Relaxed point defects in Mg3Ta4O12F2 (C2/c)

Each is one defect in a periodic cell, named by the atoms that it adds and removes. Nearby atoms may have rearranged, and its site needn't be the most stable one. Unless it was free, the lattice is the bulk crystal's, which may come from another functional.

One O vacancy (F16Mg24O95Ta32, charge +2), loosely relaxed in r2SCAN:
167
Lattice="0 -11.4129 0 0.8795 -5.7065 -10.0979 16.5997 2.8532 0.2392" pbc="T T T"
O 6.817 -13.621 -10.007
O 6.612 -10.813 -9.971
O 6.57 -5.11 -9.961
O 11.485 -12.081 -9.892
O 11.472 -6.369 -9.892
O 16.098 -12.021 -9.613
O 16.1 -6.308 -9.609
O 16.323 -9.233 -9.504
O 16.333 -3.515 -9.497
O 4.293 -14.993 -9.387
O 4.444 -12.126 -9.388
O 4.272 -9.286 -9.387
O 4.4 -6.472 -9.423
Mg 10.385 -10.495 -9.187
Mg 10.315 -4.825 -9.17
F 8.841 -14.877 -8.969
Ta 12.564 -13.262 -9.03
F 8.988 -9.121 -9.034
Ta 12.569 -7.543 -9.038
Ta 15.109 -10.409 -8.824
Ta 15.113 -4.691 -8.826
Mg 17.343 -13.353 -8.605
Ta 3.008 -13.247 -8.609
Ta 2.896 -7.684 -8.571
Mg 17.309 -7.688 -8.607
Ta 5.254 -5.051 -8.593
Mg 7.885 -13.203 -8.385
F 9.218 -11.91 -8.39
Ta 5.569 -10.405 -8.399
F 9.147 -6.26 -8.381
Mg 7.842 -7.684 -8.252
O 13.691 -9.274 -8.057
O 13.681 -3.567 -8.055
O 13.851 -12.13 -8.044
O 13.856 -6.415 -8.043
O 1.813 -12.076 -7.921
O 1.815 -6.38 -7.939
O 2.059 -14.875 -7.824
O 1.998 -9.208 -7.788
O 11.514 -13.656 -7.451
O 6.385 -12.054 -7.473
O 6.652 -9.221 -7.539
O 11.54 -7.944 -7.455
O 11.272 -10.737 -7.365
O 6.415 -6.185 -7.434
O 11.252 -5.024 -7.374
O 15.879 -10.817 -7.089
O 15.882 -5.102 -7.09
O 16.107 -7.904 -6.966
O 16.113 -2.192 -6.973
O 4.106 -13.546 -6.882
O 4.101 -7.799 -6.901
O 4.281 -4.916 -6.856
O 4.238 -10.691 -6.845
Mg 10.12 -12.293 -6.651
Mg 10.134 -6.582 -6.659
F 8.593 -13.763 -6.635
Ta 12.358 -9.558 -6.511
F 8.761 -7.976 -6.512
Ta 12.352 -3.858 -6.512
Ta 14.897 -12.428 -6.299
Ta 14.895 -6.717 -6.3
Mg 17.105 -9.475 -6.077
Ta 2.774 -3.838 -6.066
Mg 17.11 -3.759 -6.071
Ta 2.8 -9.609 -6.03
Ta 5.36 -12.416 -5.865
F 8.922 -10.871 -5.872
Ta 5.358 -6.699 -5.838
F 8.954 -5.134 -5.841
Mg 7.624 -9.424 -5.735
O 13.635 -10.703 -5.519
O 13.473 -7.844 -5.528
O 13.634 -4.994 -5.521
Mg 7.682 -3.759 -5.539
O 13.463 -2.139 -5.536
O 1.61 -10.787 -5.372
O 1.611 -5.057 -5.408
O 1.828 -13.651 -5.305
O 1.848 -7.96 -5.315
O 6.463 -2.224 -5.06
O 6.447 -7.878 -5.005
O 11.024 -12.107 -4.854
O 6.174 -10.797 -4.944
O 11.32 -9.181 -4.927
O 11.052 -6.395 -4.855
O 6.184 -5.069 -4.923
O 11.317 -3.473 -4.927
O 15.665 -6.307 -4.566
O 15.662 -0.604 -4.564
O 15.886 -9.225 -4.445
O 15.89 -3.516 -4.445
O 4.036 -12.136 -4.318
O 3.867 -9.264 -4.346
O 4.031 -6.412 -4.344
O 3.858 -3.567 -4.337
Mg 9.905 -10.544 -4.137
Mg 9.962 -4.865 -4.107
F 8.544 -9.136 -3.987
Ta 12.134 -7.571 -3.982
Ta 12.13 -1.853 -3.986
F 8.624 -3.413 -3.913
Ta 14.67 -10.404 -3.775
Ta 14.677 -4.698 -3.776
Ta 2.57 -7.519 -3.571
Mg 16.893 -1.94 -3.551
Ta 2.566 -1.835 -3.56
Mg 16.88 -7.658 -3.548
Ta 5.144 -10.384 -3.37
F 8.724 -6.271 -3.332
Ta 5.138 -4.688 -3.331
F 8.724 -0.562 -3.345
Mg 7.407 -7.691 -3.189
Mg 7.426 -1.979 -3.201
O 13.242 -9.28 -3.001
O 13.417 -6.426 -2.998
O 13.249 -3.569 -3.009
O 13.414 -0.715 -2.999
O 1.387 -12.063 -2.869
O 1.38 -6.348 -2.88
O 1.605 -9.157 -2.81
O 1.611 -3.453 -2.781
O 6.222 -9.229 -2.477
O 6.228 -3.501 -2.483
O 6.011 -0.619 -2.458
O 11.092 -7.945 -2.4
O 5.942 -6.315 -2.399
O 11.1 -2.237 -2.402
O 10.816 -10.732 -2.326
O 10.838 -5.037 -2.308
O 15.441 -5.11 -2.041
O 15.439 0.602 -2.039
O 15.667 -7.901 -1.919
O 15.666 -2.192 -1.922
O 3.829 -10.71 -1.805
O 3.627 -7.841 -1.836
O 3.802 -4.994 -1.8
O 3.647 -2.154 -1.826
Mg 9.685 -6.57 -1.594
Mg 9.682 -0.852 -1.6
Ta 11.899 -9.559 -1.453
Ta 11.922 -3.846 -1.46
F 8.296 -7.96 -1.412
F 8.319 -2.253 -1.444
Ta 14.458 -1.007 -1.251
Ta 14.45 -6.721 -1.248
Ta 2.336 -9.555 -1.085
Ta 2.343 -3.891 -1.045
Mg 16.672 -3.769 -1.031
Ta 4.971 -1.043 -0.955
Mg 16.678 1.947 -1.028
Ta 4.897 -6.711 -0.824
F 8.505 -5.128 -0.811
F 8.479 0.594 -0.807
Mg 7.137 -9.426 -0.669
Mg 7.185 -3.718 -0.67
O 13.018 -7.844 -0.477
O 13.196 -4.994 -0.472
O 13.028 -2.129 -0.481
O 13.189 0.718 -0.468
O 1.178 -10.746 -0.366
O 1.151 -5.062 -0.352
O 1.397 -7.963 -0.261
O 1.373 -2.264 -0.258
O 5.992 -2.165 0.041
O 10.854 -9.168 0.126
O 10.885 -3.454 0.121

One O vacancy (F16Mg24O95Ta32, charge +1, atomic moments summing to 0.5 μB), loosely relaxed in r2SCAN:
167
Lattice="0 -11.4129 0 0.8795 -5.7065 -10.0979 16.5997 2.8532 0.2392" pbc="T T T"
O 6.611 -10.811 -9.973
O 6.587 -5.092 -9.978
O 11.483 -12.087 -9.9
O 11.474 -6.38 -9.902
O 16.095 -12.019 -9.613
O 16.097 -6.307 -9.613
O 16.323 -9.22 -9.502
O 16.331 -3.511 -9.498
O 4.291 -14.961 -9.389
O 4.445 -12.126 -9.38
O 4.294 -9.28 -9.383
O 4.489 -6.439 -9.336
Mg 10.358 -10.522 -9.189
Mg 10.316 -4.839 -9.179
F 8.904 -14.867 -8.998
Ta 12.565 -13.266 -9.037
F 8.989 -9.132 -9.033
Ta 12.568 -7.552 -9.042
Ta 15.117 -10.403 -8.828
Ta 15.119 -4.691 -8.829
Mg 17.362 -13.353 -8.599
Ta 3.003 -13.239 -8.608
Mg 17.343 -7.657 -8.6
Ta 2.988 -7.593 -8.584
Ta 5.419 -4.813 -8.472
F 9.186 -11.956 -8.4
Ta 5.572 -10.413 -8.396
F 9.155 -6.282 -8.391
Mg 7.845 -13.295 -8.338
Mg 7.826 -7.695 -8.242
O 13.685 -9.28 -8.061
O 13.681 -3.57 -8.06
O 13.849 -12.133 -8.046
O 13.852 -6.421 -8.048
O 1.808 -12.061 -7.924
O 1.828 -6.36 -7.931
O 2.047 -14.864 -7.82
O 2.04 -9.167 -7.81
O 11.521 -13.657 -7.455
O 6.384 -12.06 -7.468
O 6.662 -9.241 -7.528
O 11.539 -7.948 -7.457
O 11.26 -10.743 -7.371
O 6.405 -6.274 -7.427
O 11.255 -5.031 -7.38
O 15.875 -10.811 -7.089
O 15.877 -5.101 -7.091
O 16.105 -7.899 -6.974
O 16.108 -2.193 -6.977
O 4.081 -13.54 -6.874
O 4.085 -7.824 -6.862
O 4.241 -10.693 -6.846
O 4.267 -4.929 -6.848
Mg 10.103 -12.301 -6.66
Mg 10.123 -6.587 -6.663
F 8.648 -13.753 -6.602
Ta 12.349 -9.565 -6.517
F 8.77 -7.994 -6.508
Ta 12.347 -3.86 -6.517
Ta 14.898 -12.427 -6.302
Ta 14.896 -6.717 -6.303
Ta 2.803 -9.584 -6.059
Mg 17.126 -9.466 -6.074
Ta 2.777 -3.836 -6.065
Mg 17.133 -3.759 -6.075
Ta 5.352 -12.416 -5.867
F 8.923 -10.869 -5.874
Ta 5.375 -6.712 -5.852
F 8.945 -5.149 -5.863
Mg 7.61 -9.433 -5.723
Mg 7.619 -3.774 -5.652
O 13.631 -10.701 -5.522
O 13.468 -7.845 -5.534
O 13.631 -4.993 -5.525
O 13.463 -2.139 -5.538
O 1.601 -10.762 -5.394
O 1.597 -5.047 -5.406
O 1.823 -13.652 -5.293
O 1.831 -7.955 -5.305
O 6.446 -2.22 -5.054
O 6.451 -7.893 -4.994
O 11.026 -12.108 -4.86
O 6.169 -10.807 -4.932
O 11.318 -9.183 -4.93
O 11.046 -6.393 -4.857
O 6.175 -5.088 -4.921
O 11.315 -3.475 -4.932
O 15.657 -6.31 -4.566
O 15.657 -0.605 -4.564
O 15.883 -9.22 -4.45
O 15.886 -3.513 -4.451
O 4.025 -12.136 -4.32
O 3.857 -9.272 -4.34
O 4.022 -6.416 -4.33
O 3.852 -3.567 -4.334
Mg 9.895 -10.555 -4.14
Mg 9.918 -4.856 -4.127
F 8.55 -9.144 -3.982
Ta 12.13 -7.568 -3.989
F 8.574 -3.426 -3.977
Ta 12.128 -1.856 -3.991
Ta 14.676 -10.402 -3.778
Ta 14.68 -4.697 -3.779
Mg 16.904 -7.653 -3.551
Ta 2.575 -7.526 -3.569
Mg 16.911 -1.939 -3.547
Ta 2.578 -1.832 -3.543
Ta 5.135 -10.403 -3.351
F 8.713 -0.575 -3.351
F 8.719 -6.283 -3.339
Ta 5.131 -4.699 -3.337
Mg 7.392 -7.702 -3.187
Mg 7.391 -1.992 -3.21
O 13.242 -9.283 -3.007
O 13.412 -6.428 -3
O 13.245 -3.573 -3.014
O 13.411 -0.718 -3.002
O 1.379 -12.061 -2.874
O 1.376 -6.351 -2.882
O 1.596 -9.156 -2.792
O 1.609 -3.45 -2.769
O 6.222 -9.239 -2.477
O 6.227 -3.524 -2.483
O 11.094 -7.947 -2.404
O 5.94 -6.323 -2.4
O 11.098 -2.24 -2.407
O 5.966 -0.623 -2.422
O 10.816 -10.739 -2.331
O 10.826 -5.034 -2.323
O 15.435 -5.105 -2.04
O 15.436 0.604 -2.04
O 15.666 -7.9 -1.923
O 15.663 -2.193 -1.926
O 3.805 -10.691 -1.801
O 3.62 -7.836 -1.823
O 3.8 -4.987 -1.794
O 3.636 -2.128 -1.808
Mg 9.675 -6.574 -1.604
Mg 9.668 -0.863 -1.61
Ta 11.899 -9.563 -1.462
Ta 11.913 -3.853 -1.467
F 8.325 -2.278 -1.465
F 8.31 -7.976 -1.43
Ta 14.455 -6.72 -1.252
Ta 14.458 -1.008 -1.254
Ta 2.343 -9.555 -1.07
Ta 2.356 -3.868 -1.029
Mg 16.691 -3.76 -1.028
Mg 16.699 1.948 -1.022
Ta 4.948 -1.014 -0.857
Ta 4.901 -6.707 -0.823
F 8.502 -5.133 -0.819
F 8.486 0.581 -0.817
Mg 7.136 -9.435 -0.669
Mg 7.17 -3.723 -0.673
O 13.021 -7.844 -0.483
O 13.193 -4.991 -0.475
O 13.025 -2.132 -0.487
O 13.189 0.718 -0.473
O 1.173 -10.745 -0.357
O 1.152 -5.044 -0.352
O 1.381 -7.952 -0.253
O 1.394 -2.242 -0.246
O 6.011 -2.177 0.045
O 10.863 -9.175 0.121
O 5.96 -7.906 0.068
O 10.881 -3.466 0.117

One Ta vacancy (F16Mg24O96Ta31, charge -5), loosely relaxed in r2SCAN:
167
Lattice="0 -11.4129 0 0.8795 -5.7065 -10.0979 16.5997 2.8532 0.2392" pbc="T T T"
O 6.651 -10.787 -9.977
O 6.609 -5.099 -9.991
O 11.483 -12.094 -9.916
O 11.483 -6.375 -9.917
O 16.06 -12.029 -9.618
O 16.072 -6.311 -9.596
O 16.286 -9.209 -9.472
O 16.333 -3.499 -9.517
O 4.307 -14.95 -9.425
O 4.503 -12.095 -9.369
O 4.467 -6.419 -9.368
O 4.303 -9.251 -9.343
Mg 10.31 -10.552 -9.197
Mg 10.295 -4.837 -9.201
F 9.004 -14.824 -9.056
F 9.015 -9.131 -9.055
Ta 12.571 -13.27 -9.047
Ta 12.565 -7.555 -9.046
Mg 0.893 -16.229 -8.836
Mg 0.875 -10.504 -8.784
Ta 15.113 -10.426 -8.832
Ta 15.153 -4.685 -8.836
Ta 3.075 -7.543 -8.566
Ta 2.938 -13.466 -8.433
F 9.175 -12.007 -8.419
Ta 5.576 -10.471 -8.43
F 9.198 -6.312 -8.429
Ta 5.506 -4.683 -8.368
Mg 7.746 -13.401 -8.264
Mg 7.772 -7.711 -8.27
O 13.661 -9.294 -8.069
O 13.681 -3.575 -8.068
O 1.876 -14.826 -7.956
O 13.847 -12.164 -8.041
O 13.83 -6.432 -8.047
O 1.806 -12.068 -7.931
O 1.805 -6.393 -7.94
O 2.066 -9.173 -7.816
O 6.685 -9.269 -7.563
O 11.532 -13.649 -7.465
O 11.533 -7.946 -7.462
O 6.51 -6.351 -7.489
O 6.695 -3.538 -7.533
O 6.464 -12.006 -7.421
O 11.256 -10.74 -7.389
O 11.256 -5.025 -7.393
O 15.819 -10.808 -7.078
O 15.85 -5.098 -7.086
O 16.085 -7.898 -6.983
O 4.183 -13.481 -6.907
O 4.375 -5.147 -6.946
O 16.142 -2.213 -6.93
O 4.268 -10.707 -6.843
O 4.074 -7.873 -6.818
Mg 10.073 -12.269 -6.672
Mg 10.076 -6.572 -6.678
F 8.799 -13.704 -6.533
Ta 12.347 -9.566 -6.519
F 8.819 -8.024 -6.544
Ta 12.347 -3.853 -6.524
Mg 0.603 -12.357 -6.344
Ta 14.945 -12.441 -6.284
Ta 14.911 -6.711 -6.3
Mg 0.687 -6.603 -6.283
Ta 2.814 -9.623 -6.07
Ta 5.341 -12.415 -5.875
F 8.939 -10.817 -5.884
Ta 5.367 -6.609 -5.947
F 8.959 -5.109 -5.892
Mg 7.517 -9.397 -5.73
Mg 7.549 -3.695 -5.731
O 13.606 -10.693 -5.512
O 13.441 -7.838 -5.549
O 13.604 -4.986 -5.523
O 13.449 -2.13 -5.546
O 1.593 -10.828 -5.435
O 1.668 -8.152 -5.374
O 1.619 -13.62 -5.256
O 6.505 -7.809 -5.053
O 6.491 -2.14 -4.997
O 11.024 -12.091 -4.862
O 6.167 -10.755 -4.92
O 11.304 -9.183 -4.937
O 11.029 -6.387 -4.866
O 1.785 -5.744 -4.904
O 6.227 -5.038 -4.939
O 11.312 -3.472 -4.941
O 15.617 -6.318 -4.552
O 15.831 -9.188 -4.47
O 15.812 -3.486 -4.451
O 15.635 -0.617 -4.541
O 4.003 -12.09 -4.363
O 3.828 -9.237 -4.376
O 4.185 -6.415 -4.266
Mg 9.842 -10.541 -4.145
Mg 9.856 -4.842 -4.147
F 8.554 -9.118 -3.987
Ta 12.115 -7.566 -4.002
O 3.924 -3.443 -4.02
F 8.594 -3.393 -4.002
Ta 12.122 -1.851 -4
Mg 0.475 -10.554 -3.776
Ta 14.701 -10.401 -3.777
Ta 2.443 -7.221 -3.82
Ta 14.683 -4.702 -3.77
Ta 2.56 -1.968 -3.752
Mg 0.484 -4.884 -3.705
Ta 5.071 -10.38 -3.371
F 8.726 -6.29 -3.36
Ta 5.136 -4.688 -3.367
F 8.718 -0.58 -3.351
Mg 7.27 -7.655 -3.208
Mg 7.312 -1.983 -3.181
O 13.225 -9.288 -3.018
O 13.38 -6.449 -2.996
O 13.213 -3.582 -3.019
O 13.386 -0.731 -2.992
O 1.412 -12.127 -2.892
O 1.555 -9.085 -2.85
O 1.559 -3.469 -2.724
O 1.3 -6.409 -2.614
O 6.211 -9.235 -2.503
O 6.309 -3.561 -2.473
O 11.083 -7.948 -2.414
O 11.086 -2.233 -2.415
O 5.927 -0.604 -2.436
O 10.812 -10.734 -2.343
O 5.985 -6.299 -2.329
O 10.809 -5.032 -2.34
O 15.656 -7.919 -1.956
O 15.382 -5.104 -2.016
O 15.414 0.609 -2.028
O 3.602 -7.78 -1.888
O 15.626 -2.211 -1.909
O 3.792 -10.645 -1.82
O 3.804 -4.984 -1.753
O 3.591 -2.124 -1.675
Mg 9.628 -6.584 -1.624
Mg 9.645 -0.856 -1.621
Ta 11.905 -9.561 -1.474
F 8.327 -8.003 -1.478
Ta 11.895 -3.855 -1.473
F 8.36 -2.275 -1.456
Ta 14.481 -6.738 -1.27
Ta 14.471 -1.003 -1.251
Mg 0.282 -0.882 -1.274
Ta 2.334 -9.415 -1.145
Mg 0.176 -6.588 -1.104
Ta 2.406 -3.819 -1.03
Ta 4.825 -6.734 -0.828
F 8.529 -5.121 -0.834
Ta 4.898 -0.98 -0.835
F 8.501 0.596 -0.843
Mg 7.058 -9.434 -0.675
Mg 7.104 -3.741 -0.678
O 13.011 -7.848 -0.499
O 13.152 -4.985 -0.469
O 13.007 -2.13 -0.492
O 13.174 0.735 -0.467
O 1.156 -10.662 -0.433
O 1.418 -7.906 -0.251
O 1.128 -4.938 -0.317
O 1.378 -2.219 -0.185
O 5.989 -7.885 0.037
O 6.03 -2.161 0.008
O 10.871 -9.18 0.113
O 10.864 -3.467 0.112

One Ta vacancy (F16Mg24O96Ta31, charge -4, atomic moments summing to 0.8 μB), loosely relaxed in r2SCAN:
167
Lattice="0 -11.4129 0 0.8795 -5.7065 -10.0979 16.5997 2.8532 0.2392" pbc="T T T"
O 6.646 -10.796 -9.999
O 6.603 -5.102 -9.998
O 11.483 -12.094 -9.913
O 11.485 -6.375 -9.914
O 16.063 -12.028 -9.613
O 16.077 -6.308 -9.593
O 16.302 -9.212 -9.484
O 16.341 -3.499 -9.495
O 4.31 -14.949 -9.446
O 4.5 -12.098 -9.388
O 4.462 -6.42 -9.376
O 4.301 -9.256 -9.342
Mg 10.311 -10.555 -9.196
Mg 10.297 -4.838 -9.198
F 8.998 -14.828 -9.057
F 9.013 -9.134 -9.062
Ta 12.57 -13.268 -9.043
Ta 12.564 -7.553 -9.039
Mg 0.879 -16.236 -8.807
Mg 0.871 -10.504 -8.81
Ta 15.122 -10.417 -8.833
Ta 15.153 -4.684 -8.823
Ta 3.07 -7.529 -8.557
Ta 2.937 -13.44 -8.458
F 9.171 -12.007 -8.418
Ta 5.584 -10.47 -8.439
F 9.199 -6.312 -8.428
Ta 5.508 -4.683 -8.377
Mg 7.755 -13.406 -8.266
Mg 7.79 -7.715 -8.279
O 13.666 -9.292 -8.065
O 13.687 -3.571 -8.059
O 1.883 -14.81 -7.988
O 13.853 -12.161 -8.036
O 13.836 -6.428 -8.041
O 1.814 -12.048 -7.93
O 1.814 -6.387 -7.872
O 2.061 -9.17 -7.812
O 6.689 -9.272 -7.572
O 11.534 -13.647 -7.46
O 11.535 -7.943 -7.455
O 6.516 -6.352 -7.506
O 6.687 -3.538 -7.536
O 6.458 -12.01 -7.435
O 11.256 -10.739 -7.385
O 11.256 -5.024 -7.388
O 15.824 -10.804 -7.075
O 15.858 -5.094 -7.074
O 16.089 -7.894 -6.99
O 4.369 -5.166 -6.96
O 4.176 -13.482 -6.93
O 4.272 -10.715 -6.855
O 16.155 -2.205 -6.896
O 4.096 -7.895 -6.835
Mg 10.073 -12.272 -6.67
Mg 10.078 -6.571 -6.674
F 8.792 -13.706 -6.533
Ta 12.345 -9.564 -6.517
F 8.814 -8.024 -6.546
Ta 12.346 -3.852 -6.519
Ta 14.937 -12.429 -6.285
Mg 0.598 -12.345 -6.345
Ta 14.913 -6.716 -6.294
Mg 0.633 -6.633 -6.248
Ta 2.833 -9.637 -6.095
Ta 5.389 -6.624 -5.969
Ta 5.337 -12.431 -5.889
F 8.937 -10.822 -5.883
F 8.951 -5.114 -5.89
Mg 7.528 -9.404 -5.735
Mg 7.551 -3.703 -5.734
O 13.611 -10.69 -5.508
O 13.448 -7.836 -5.54
O 13.61 -4.984 -5.518
O 13.453 -2.123 -5.539
O 1.588 -10.794 -5.432
O 1.759 -8.092 -5.36
O 1.612 -13.611 -5.251
O 6.499 -7.822 -5.056
O 6.206 -5.049 -4.951
O 6.48 -2.152 -5.003
O 11.024 -12.09 -4.858
O 6.161 -10.761 -4.933
O 11.308 -9.179 -4.932
O 11.029 -6.383 -4.863
O 11.313 -3.469 -4.936
O 1.755 -5.697 -4.757
O 15.639 -6.304 -4.553
O 15.832 -9.178 -4.466
O 15.633 -0.607 -4.532
O 4 -12.088 -4.378
O 3.823 -9.233 -4.36
O 15.817 -3.472 -4.44
O 4.145 -6.439 -4.311
Mg 9.844 -10.541 -4.143
Mg 9.856 -4.841 -4.145
F 8.55 -9.121 -3.99
Ta 12.115 -7.56 -3.998
O 3.907 -3.447 -4.033
F 8.584 -3.399 -4.003
Ta 12.121 -1.848 -3.996
Mg 0.46 -10.558 -3.77
Ta 14.692 -10.382 -3.773
Ta 14.682 -4.699 -3.767
Ta 2.555 -7.39 -3.732
Mg 0.352 -4.735 -3.689
Ta 2.556 -1.954 -3.75
Ta 5.088 -10.404 -3.37
F 8.72 -6.288 -3.359
Ta 5.125 -4.683 -3.376
F 8.714 -0.579 -3.351
Mg 7.281 -7.663 -3.214
Mg 7.32 -1.989 -3.192
O 13.226 -9.278 -3.01
O 13.39 -6.441 -2.996
O 13.218 -3.579 -3.013
O 13.385 -0.722 -2.986
O 1.416 -12.115 -2.883
O 1.585 -9.107 -2.84
O 1.28 -6.416 -2.767
O 1.55 -3.447 -2.713
O 6.212 -9.244 -2.507
O 6.294 -3.565 -2.484
O 11.084 -7.945 -2.408
O 5.958 -6.312 -2.361
O 11.087 -2.233 -2.41
O 5.926 -0.613 -2.441
O 10.811 -10.732 -2.338
O 10.809 -5.032 -2.337
O 15.395 -5.099 -2.016
O 15.417 0.613 -2.029
O 15.663 -7.916 -1.942
O 3.602 -7.789 -1.919
O 15.624 -2.199 -1.9
O 3.791 -10.65 -1.822
O 3.79 -4.991 -1.771
O 3.592 -2.125 -1.681
Mg 9.629 -6.585 -1.623
Mg 9.644 -0.859 -1.619
Ta 11.9 -9.559 -1.467
F 8.32 -8.002 -1.481
Ta 11.893 -3.855 -1.47
F 8.352 -2.279 -1.464
Ta 14.482 -6.734 -1.262
Mg 0.263 -0.896 -1.273
Mg 0.161 -6.592 -1.164
Ta 14.457 -0.993 -1.24
Ta 2.338 -9.461 -1.104
Ta 2.411 -3.812 -1.027
Ta 4.836 -6.727 -0.83
F 8.522 -5.127 -0.835
Ta 4.898 -0.988 -0.833
F 8.499 0.59 -0.84
Mg 7.068 -9.438 -0.678
Mg 7.114 -3.74 -0.69
O 13.014 -7.846 -0.493
O 13.159 -4.983 -0.467
O 13.009 -2.127 -0.485
O 13.182 0.736 -0.464
O 1.154 -10.688 -0.402
O 1.137 -4.963 -0.357
O 1.429 -7.894 -0.295
O 1.373 -2.222 -0.167
O 5.988 -7.886 0.028
O 6.026 -2.171 0.006
O 10.871 -9.179 0.12
O 10.866 -3.465 0.117

One interstitial F atom (F17Mg24O96Ta32, charge +1), loosely relaxed in r2SCAN:
169
Lattice="0 -11.4129 0 0.8795 -5.7065 -10.0979 16.5997 2.8532 0.2392" pbc="T T T"
O 6.586 -10.789 -9.995
O 6.589 -5.085 -10.001
O 11.473 -12.076 -9.914
O 11.442 -6.364 -9.909
O 16.089 -12.007 -9.612
O 16.09 -6.313 -9.61
O 16.314 -9.198 -9.525
O 16.322 -3.503 -9.513
O 4.278 -14.977 -9.398
O 4.433 -12.12 -9.389
O 4.275 -9.265 -9.4
O 4.446 -6.419 -9.39
Mg 10.227 -4.829 -9.372
F 8.952 -14.759 -9.179
Mg 10.302 -10.54 -9.187
Ta 12.576 -13.239 -9.067
F 8.973 -9.126 -9.053
Ta 12.546 -7.545 -9.055
Ta 15.115 -10.375 -8.854
Mg 0.788 -16.205 -8.847
Mg 0.786 -10.498 -8.842
Ta 15.137 -4.7 -8.845
Ta 3.01 -13.252 -8.617
Ta 3.013 -7.538 -8.619
F 9.148 -11.977 -8.398
Ta 5.553 -10.409 -8.409
F 9.194 -6.308 -8.385
Ta 5.564 -4.702 -8.411
Mg 7.785 -13.381 -8.276
Mg 7.793 -7.7 -8.266
O 13.683 -9.266 -8.068
O 13.696 -3.561 -8.057
O 13.856 -12.12 -8.047
O 13.81 -6.406 -8.037
O 1.805 -12.065 -7.944
O 1.805 -6.358 -7.942
O 2.03 -14.865 -7.83
O 2.03 -9.153 -7.835
O 6.676 -3.542 -7.552
O 6.37 -12.03 -7.473
O 6.64 -9.237 -7.545
O 11.531 -7.933 -7.457
O 6.377 -6.32 -7.474
F 10.227 -4.226 -7.456
O 11.599 -13.595 -7.436
O 11.253 -10.721 -7.381
O 11.379 -5.127 -7.238
O 15.897 -10.782 -7.103
O 15.865 -5.096 -7.095
O 16.095 -7.896 -6.993
O 16.105 -2.177 -6.98
O 4.06 -13.552 -6.877
O 4.218 -10.694 -6.864
O 4.055 -7.838 -6.875
O 4.227 -4.982 -6.867
Mg 10.089 -12.266 -6.664
Mg 10.051 -6.684 -6.595
F 8.764 -13.704 -6.544
Ta 12.346 -9.554 -6.519
F 8.739 -8.057 -6.533
Ta 12.56 -3.622 -6.392
Mg 0.574 -12.298 -6.314
Ta 14.963 -12.345 -6.325
Ta 14.903 -6.717 -6.309
Mg 0.558 -6.611 -6.317
Ta 2.792 -9.564 -6.1
Ta 2.793 -3.864 -6.094
Ta 5.344 -12.42 -5.886
F 8.925 -10.847 -5.875
Ta 5.342 -6.703 -5.887
F 8.854 -5.259 -5.792
Mg 7.555 -9.453 -5.733
Mg 7.581 -3.739 -5.734
O 13.637 -10.685 -5.525
O 13.458 -7.823 -5.534
O 13.645 -4.96 -5.524
O 13.497 -2.121 -5.511
O 1.584 -10.742 -5.418
O 1.584 -5.043 -5.417
O 1.811 -13.659 -5.311
O 1.807 -7.951 -5.31
O 6.432 -7.878 -5.032
O 6.436 -2.183 -5.029
O 11.044 -12.08 -4.853
O 6.149 -10.802 -4.95
O 11.316 -9.169 -4.932
O 6.146 -5.085 -4.948
O 11.334 -3.439 -4.936
O 11.028 -6.392 -4.833
O 15.645 -6.302 -4.564
O 15.66 -0.59 -4.56
O 15.877 -9.205 -4.464
O 15.872 -3.512 -4.454
O 3.831 -9.271 -4.356
O 3.835 -3.563 -4.352
O 4.003 -12.133 -4.344
O 4.002 -6.422 -4.343
Mg 9.864 -10.535 -4.143
Mg 9.862 -4.858 -4.122
F 8.528 -9.13 -4.005
Ta 12.128 -7.559 -3.979
F 8.556 -3.418 -4.015
Ta 12.097 -1.817 -3.925
Mg 0.343 -10.496 -3.794
Ta 14.683 -10.381 -3.775
Mg 0.341 -4.794 -3.791
Ta 14.7 -4.697 -3.74
Ta 2.569 -7.542 -3.575
Ta 2.569 -1.841 -3.573
Ta 5.106 -10.417 -3.371
Ta 5.121 -4.7 -3.362
F 8.714 -0.59 -3.38
F 8.7 -6.275 -3.332
Mg 7.35 -7.682 -3.23
Mg 7.354 -1.989 -3.221
O 13.235 -9.278 -3.005
O 13.414 -6.415 -2.99
O 13.229 -3.562 -3.007
O 13.401 -0.7 -2.992
O 1.367 -12.067 -2.899
O 1.365 -6.359 -2.895
O 1.59 -9.156 -2.783
O 1.589 -3.448 -2.782
O 6.181 -9.217 -2.531
O 6.214 -3.529 -2.5
O 11.094 -7.947 -2.394
O 5.926 -6.315 -2.423
O 11.065 -2.23 -2.386
O 5.931 -0.612 -2.424
O 10.799 -10.74 -2.325
O 10.809 -5.028 -2.327
O 15.445 -5.1 -2.02
O 15.428 0.606 -2.037
O 15.661 -7.907 -1.94
O 15.653 -2.196 -1.941
O 3.781 -10.691 -1.817
O 3.607 -7.835 -1.827
O 3.779 -4.976 -1.818
O 3.617 -2.132 -1.827
Mg 9.633 -6.58 -1.609
Mg 9.633 -0.884 -1.642
Ta 11.895 -9.566 -1.468
F 8.301 -7.999 -1.506
Ta 11.9 -3.868 -1.457
F 8.311 -2.291 -1.484
Mg 0.134 -6.603 -1.265
Ta 14.465 -1.011 -1.255
Mg 0.127 -0.905 -1.274
Ta 14.47 -6.73 -1.25
Ta 2.354 -9.564 -1.046
Ta 2.351 -3.853 -1.044
F 8.405 0.559 -0.919
Ta 4.885 -6.691 -0.842
F 8.483 -5.134 -0.826
Ta 4.902 -1 -0.839
Mg 7.069 -9.403 -0.748
Mg 7.134 -3.722 -0.689
O 13.026 -7.843 -0.487
O 13.182 -4.991 -0.473
O 13.008 -2.123 -0.491
O 13.181 0.72 -0.47
O 1.148 -10.748 -0.371
O 1.145 -5.037 -0.369
O 1.371 -7.952 -0.256
O 1.37 -2.24 -0.258
O 5.954 -7.876 0.024
O 5.994 -2.169 0.027
O 10.87 -9.175 0.133
O 10.867 -3.463 0.12
